Relaxed crystal structures

CuWO4 (P2/c), relaxed in r2SCAN+U:
{"group": "P2/c", "cell": {"a": 4.691, "b": 5.527, "c": 5.067, "beta": 94.88}, "sites": [["Cu", "2e", 0, 0.1643, 0.25], ["W", "2f", 0.5, 0.6852, 0.25], ["O", "4g", 0.2497, 0.11, 0.8715], ["O", "4g", 0.2811, 0.3928, 0.422]]}

CuReO4 (Cmcm), relaxed in r2SCAN+U:
{"group": "Cmcm", "cell": {"a": 5.94, "b": 8.494, "c": 6.662}, "sites": [["Cu", "4a", 0, 0, 0], ["Re", "4c", 0, 0.3527, 0.25], ["O", "8f", 0, 0.2341, 0.0377], ["O", "8g", 0.2405, 0.4707, 0.25]]}

CuNbWO6 (R3), relaxed in r2SCAN+U:
{"group": "R3", "cell": {"a": 5.22, "c": 13.746}, "sites": [["W", "3a", 0, 0, 0], ["Nb", "3a", 0, 0, 0.5003], ["Cu", "3a", 0, 0, 0.2396], ["O", "9b", 0.0811, 0.3316, 0.066], ["O", "9b", 0.659, 0.939, 0.5696]]}

CuVWO6 (R3), relaxed in r2SCAN+U:
{"group": "R3", "cell": {"a": 5.111, "c": 13.399}, "sites": [["W", "3a", 0, 0, 0], ["V", "3a", 0, 0, 0.5016], ["Cu", "3a", 0, 0, 0.248], ["O", "9b", 0.0796, 0.3392, 0.0628], ["O", "9b", 0.6745, 0.944, 0.5622]]}

CuNbWO6 (R3), relaxed in HSE06:
{"group": "R3", "cell": {"a": 5.221, "c": 13.752}, "sites": [["W", "3a", 0, 0, 0], ["Nb", "3a", 0, 0, 0.5011], ["Cu", "3a", 0, 0, 0.2382], ["O", "9b", 0.0874, 0.3312, 0.0649], ["O", "9b", 0.6599, 0.9363, 0.5684]]}
